Relaxed crystal structures

BaNdGaO4 (P212121), relaxed in HSE06:
{"group": "P2_12_12_1", "cell": {"a": 5.856, "b": 7.126, "c": 9.924}, "sites": [["Ba", "4a", 0.0071, 0.0774, 0.4219], ["Nd", "4a", 0.0138, 0.247, 0.799], ["Ga", "4a", 0.0142, 0.5332, 0.4163], ["O", "4a", 0.0011, 0.8984, 0.9246], ["O", "4a", 0.162, 0.7496, 0.4704], ["O", "4a", 0.245, 0.4494, 0.3018], ["O", "4a", 0.2447, 0.9885, 0.1843]]}

CaGaO(BO3) (Ccc2), relaxed in HSE06:
{"group": "Ccc2", "cell": {"a": 8.354, "b": 15.458, "c": 5.863}, "sites": [["Ca", "8d", 0.1413, 0.0916, 0], ["Ga", "8d", 0.0164, 0.2959, 0.2739], ["B", "8d", 0.2398, 0.3927, 0.5395], ["O", "8d", 0.0375, 0.2309, 0.0193], ["O", "8d", 0.1287, 0.057, 0.5718], ["O", "8d", 0.1543, 0.3712, 0.7325], ["O", "8d", 0.195, 0.366, 0.3236]]}

BaCaGa4O8 (Imm2), relaxed in HSE06:
{"group": "Imm2", "cell": {"a": 8.248, "b": 9.206, "c": 5.179}, "sites": [["Ba", "2a", 0, 0, 0], ["Ca", "2b", 0, 0.5, 0.4257], ["Ga", "8e", 0.2084, 0.3326, 0.9556], ["O", "4c", 0.1936, 0, 0.5693], ["O", "4d", 0, 0.3273, 0.0825], ["O", "8e", 0.2059, 0.334, 0.5993]]}

BaGa2Te4 (I422), relaxed in HSE06:
{"group": "I422", "cell": {"a": 8.598, "c": 6.752}, "sites": [["Ba", "2a", 0, 0, 0], ["Ga", "4c", 0, 0.5, 0], ["Te", "8j", 0.167, 0.667, 0.25]]}

SrGa2Te4 (Cccm), relaxed in HSE06:
{"group": "Cccm", "cell": {"a": 6.768, "b": 11.768, "c": 11.827}, "sites": [["Sr", "4a", 0, 0, 0.25], ["Ga", "8l", 0.0014, 0.26, 0], ["Te", "8k", 0.25, 0.25, 0.1717], ["Te", "8l", 0.2334, 0.9214, 0]]}

CuGa5Te8 (P-42m), relaxed in HSE06:
{"group": "P-42m", "cell": {"a": 5.938, "c": 12.09}, "sites": [["Cu", "1a", 0, 0, 0], ["Ga", "1b", 0.5, 0.5, 0.5], ["Ga", "4m", 0, 0.5, 0.2451], ["Te", "4n", 0.233, 0.233, 0.3837], ["Te", "4n", 0.2602, 0.2602, 0.8831]]}

HgGa2Te4 (I-4), relaxed in HSE06:
{"group": "I-4", "cell": {"a": 6.213, "c": 11.873}, "sites": [["Hg", "2a", 0, 0, 0], ["Ga", "2b", 0, 0, 0.5], ["Ga", "2c", 0, 0.5, 0.25], ["Te", "8g", 0.2265, 0.2451, 0.6376]]}
